Relaxed surfaces of SiV2MnCr (R3m)

Miller indices refer to the conventional cell with roughly a = 4.1 Å, c = 12.7 Å. A slab's termination, or an adsorbate's site, needn't be the most stable one. Unless it was free, the lattice is the bulk crystal's, which may come from another functional.

A (01-15) slab (10 Cr, 10 Mn, 10 Si and 20 V atoms), relaxed in r2SCAN with the first 10 atoms held:
50
Lattice="4.1049 0 0 0 14.5712 0 0 0 22.9636" pbc="T T F"
V 0 1.479 11.418
V 2.052 8.765 11.418
Cr 2.052 0.071 11.485
V 2.052 3.029 11.546
Mn 0 4.44 11.482
Si 2.052 5.902 11.488
Cr 0 7.356 11.485
V 0 10.314 11.546
Mn 2.052 11.726 11.482
Si 0 13.187 11.488
V 0 7.231 7.246
V 2.052 14.517 7.246
Mn 2.052 2.949 7.315
Cr 2.052 5.816 7.332
Mn 0 10.234 7.315
Cr 0 13.101 7.332
V 0 1.528 7.431
Si 0 4.389 7.395
V 2.052 8.814 7.431
Si 2.052 11.675 7.395
Mn 0 0.047 9.389
Si 2.052 1.492 9.393
Cr 0 2.942 9.434
V 2.052 4.365 9.353
Mn 2.052 7.332 9.389
Si 0 8.778 9.393
Cr 2.052 10.228 9.434
V 0 11.651 9.353
V 0 5.934 9.467
V 2.052 13.22 9.467
Mn 2.052 1.571 13.534
V 0 5.864 13.475
Mn 0 8.857 13.534
V 2.052 13.15 13.475
V 0 0.155 13.615
Si 0 3.01 13.588
Cr 2.052 4.457 13.573
V 2.052 7.44 13.615
Si 2.052 10.296 13.588
Cr 0 11.743 13.573
V 2.052 2.979 15.526
V 0 10.265 15.526
Si 2.052 0.097 15.559
Mn 2.052 5.945 15.609
Si 0 7.382 15.559
Mn 0 13.231 15.609
Cr 0 1.528 15.69
V 0 4.558 15.713
Cr 2.052 8.814 15.69
V 2.052 11.844 15.713

A (11-20) slab (10 Cr, 10 Mn, 10 Si and 20 V atoms), relaxed in r2SCAN:
50
Lattice="7.1098 0 0 -2.3699 8.4797 0 0 0 22.7697" pbc="T T F"
Cr 4.764 0.908 7.222
Cr 0.024 5.148 7.222
V 2.368 1.598 7.272
V -0.004 2.632 7.28
Mn 4.728 3.349 7.254
Si 2.383 4.23 7.333
V 4.737 5.838 7.272
V 2.366 6.872 7.28
Mn -0.012 7.588 7.254
Si -2.357 8.47 7.333
Si 3.554 0.011 9.317
Cr 1.199 0.865 9.348
V 5.932 1.621 9.322
V 3.544 2.615 9.322
Si -1.186 4.251 9.317
Cr 3.569 5.104 9.348
V 1.192 5.861 9.322
V -1.196 6.855 9.322
Mn 1.165 3.371 9.351
Mn 3.535 7.611 9.351
Si 0 0.006 11.385
Cr 4.737 0.85 11.385
V 2.376 1.616 11.385
V -0.009 2.62 11.385
Mn 4.73 3.385 11.385
Si 2.37 4.246 11.385
Cr -0.003 5.089 11.385
V 4.746 5.856 11.385
V 2.361 6.86 11.385
Mn -0.01 7.625 11.385
Cr 1.199 0.865 13.422
V 5.932 1.621 13.448
V 3.544 2.615 13.448
Mn 1.165 3.371 13.418
Cr 3.569 5.104 13.422
V 1.192 5.861 13.448
V -1.196 6.855 13.448
Mn 3.535 7.611 13.418
Si 3.554 0.011 13.453
Si -1.186 4.251 13.453
Si 2.383 4.23 15.437
Si -2.357 8.47 15.437
Cr 4.764 0.908 15.548
V 2.368 1.598 15.498
V -0.004 2.632 15.49
Mn 4.728 3.349 15.515
Cr 0.024 5.148 15.548
V 4.737 5.838 15.498
V 2.366 6.872 15.49
Mn -0.012 7.588 15.515

A (10-14) slab (10 Cr, 10 Mn, 10 Si and 20 V atoms), relaxed in r2SCAN with the first 18 atoms held:
50
Lattice="4.1049 0 0 0 12.7189 0 0 0 25.9338" pbc="T T F"
V 2.052 3.336 11.014
V 2.052 9.696 11.014
Cr 0 1.272 11.544
Cr 0 7.632 11.544
Mn 2.052 5.616 12.02
Mn 2.052 11.975 12.02
V 0 3.549 12.554
V 0 9.908 12.554
Si 2.052 1.593 12.963
Si 2.052 7.953 12.963
V 0 5.986 13.384
V 0 12.345 13.384
Cr 2.052 3.922 13.914
Cr 2.052 10.281 13.914
Mn 0 1.906 14.39
Mn 0 8.265 14.39
V 2.052 6.198 14.924
V 2.052 12.558 14.924
Mn 2.052 0.232 7.156
Mn 2.052 6.591 7.156
V 0 4.448 7.76
V 0 10.808 7.76
Si 2.052 2.602 8.301
Si 2.052 8.962 8.301
V 0 0.735 8.567
V 0 7.094 8.567
Cr 2.052 4.956 9.09
Cr 2.052 11.315 9.09
Mn 0 2.988 9.679
Mn 0 9.347 9.679
V 2.052 0.888 10.173
V 2.052 7.248 10.173
Si 0 5.318 10.57
Si 0 11.678 10.57
Si 0 4.223 15.344
Si 0 10.582 15.344
V 2.052 2.291 15.784
V 2.052 8.65 15.784
Cr 0 0.186 16.271
Cr 0 6.545 16.271
Mn 2.052 4.581 16.826
Mn 2.052 10.94 16.826
V 0 2.433 17.369
V 0 8.793 17.369
Si 2.052 0.571 17.623
Si 2.052 6.93 17.623
V 0 5.066 18.174
V 0 11.426 18.174
Cr 2.052 2.914 18.753
Cr 2.052 9.274 18.753

A (10-11) slab (6 Cr, 6 Mn, 6 Si and 12 V atoms), relaxed in r2SCAN with the first 10 atoms held:
30
Lattice="4.1049 0 0 0 8.8046 0 0 0 24.1274" pbc="T T F"
Si 2.052 0.962 10.704
Si 0 5.365 10.704
V 0 2.831 11.412
V 2.052 7.233 11.412
Mn 0 0.457 12.075
Mn 2.052 4.86 12.075
Cr 2.052 2.413 12.759
Cr 0 6.815 12.759
V 2.052 0.035 13.424
V 0 4.437 13.424
Si 0 0.019 7.432
Si 2.052 4.421 7.432
V 2.052 1.898 7.895
V 0 6.301 7.895
Mn 0 3.908 8.643
Mn 2.052 8.311 8.643
Cr 0 1.494 9.319
Cr 2.052 5.896 9.319
V 2.052 3.481 9.993
V 0 7.884 9.993
Si 0 1.917 14.134
Si 2.052 6.319 14.134
V 2.052 3.775 14.837
V 0 8.178 14.837
Mn 2.052 1.378 15.521
Mn 0 5.781 15.521
Cr 0 3.352 16.233
Cr 2.052 7.755 16.233
V 0 0.882 16.864
V 2.052 5.285 16.864

A (20-25) slab (8 Cr, 8 Mn, 8 Si and 16 V atoms), relaxed in r2SCAN with the first 20 atoms held:
40
Lattice="4.1049 0 0 -2.0524 10.3445 0 0 0 24.8497" pbc="T T F"
Mn 2.052 4.054 10.239
Cr 0 6.126 10.237
V 2.052 8.256 10.194
Si 0 10.267 10.235
V 0 1.92 10.285
Cr 2.052 1.972 11.694
V 0 4.102 11.651
Si 2.052 6.113 11.692
V 0 8.11 11.742
Mn 2.052 10.245 11.696
Si 0 1.959 13.149
V 0 10.292 13.108
V 2.052 3.956 13.199
Mn 0 6.09 13.153
Cr 2.052 8.162 13.151
Mn 2.052 1.936 14.61
Cr 0 4.008 14.608
V 2.052 6.138 14.565
Si 0 8.149 14.606
V 2.052 10.146 14.656
Mn 0 1.984 7.234
Cr 2.052 4.106 7.215
V 0 6.376 7.274
V 0 10.064 7.265
Si 2.052 8.173 7.369
V 2.052 2.058 8.706
Si 0 4.1 8.738
Cr 2.052 10.269 8.711
V 2.052 6.086 8.819
Mn 0 8.209 8.804
V 0 1.972 16.033
Si 2.052 3.947 16.095
Mn 2.052 8.133 16.132
Cr 0 10.196 16.054
V 0 6.003 16.152
Si 2.052 10.231 17.475
V 2.052 1.66 17.591
Mn 0 3.954 17.605
Cr 2.052 6.049 17.629
V 0 8.356 17.602

A (01-18) slab (16 Cr, 16 Mn, 16 Si and 32 V atoms), relaxed in r2SCAN with the first 32 atoms held:
80
Lattice="4.1049 0 0 0 20.7695 0 0 0 25.7366" pbc="T T F"
Si 2.052 3.247 10.699
Si 2.052 13.632 10.699
Cr 0 4.674 10.985
Cr 0 15.058 10.985
V 2.052 6.068 11.2
V 2.052 16.452 11.2
V 0 7.56 11.634
V 0 17.945 11.634
Mn 2.052 8.956 11.853
Mn 2.052 19.341 11.853
Si 0 0.002 12.15
Si 0 10.387 12.15
Cr 2.052 1.428 12.437
Cr 2.052 11.813 12.437
V 0 2.823 12.651
V 0 13.207 12.651
V 2.052 4.315 13.086
V 2.052 14.7 13.086
Mn 0 5.711 13.304
Mn 0 16.096 13.304
Si 2.052 7.142 13.601
Si 2.052 17.527 13.601
Cr 0 8.568 13.888
Cr 0 18.953 13.888
V 2.052 9.962 14.102
V 2.052 20.347 14.102
V 0 1.07 14.537
V 0 11.455 14.537
Mn 2.052 2.466 14.756
Mn 2.052 12.851 14.756
Si 0 3.897 15.053
Si 0 14.281 15.053
V 2.052 6.679 7.361
V 2.052 17.063 7.361
Mn 0 8.314 7.481
Mn 0 18.699 7.481
Si 2.052 9.755 7.831
Si 2.052 20.14 7.831
Cr 0 0.782 8.042
Cr 0 11.167 8.042
V 2.052 2.203 8.267
V 2.052 12.588 8.267
V 0 3.746 8.712
V 0 14.131 8.712
Mn 2.052 5.086 9.051
Mn 2.052 15.471 9.051
Si 0 6.462 9.219
Si 0 16.847 9.219
Cr 2.052 7.877 9.496
Cr 2.052 18.261 9.496
V 0 9.308 9.731
V 0 19.692 9.731
V 2.052 0.444 10.168
V 2.052 10.828 10.168
Mn 0 1.837 10.365
Mn 0 12.221 10.365
Cr 2.052 5.303 15.37
Cr 2.052 15.687 15.37
V 0 6.701 15.548
V 0 17.086 15.548
V 2.052 8.225 16.004
V 2.052 18.609 16.004
Mn 0 9.652 16.237
Mn 0 20.037 16.237
Si 2.052 0.67 16.579
Si 2.052 11.055 16.579
Cr 0 2.049 16.693
Cr 0 12.433 16.693
V 2.052 3.39 17.048
V 2.052 13.775 17.048
V 0 4.951 17.474
V 0 15.335 17.474
Mn 2.052 6.33 17.653
Mn 2.052 16.715 17.653
Si 0 7.752 17.884
Si 0 18.137 17.884
Cr 2.052 9.168 18.276
Cr 2.052 19.553 18.276
V 0 0.448 18.38
V 0 10.833 18.38
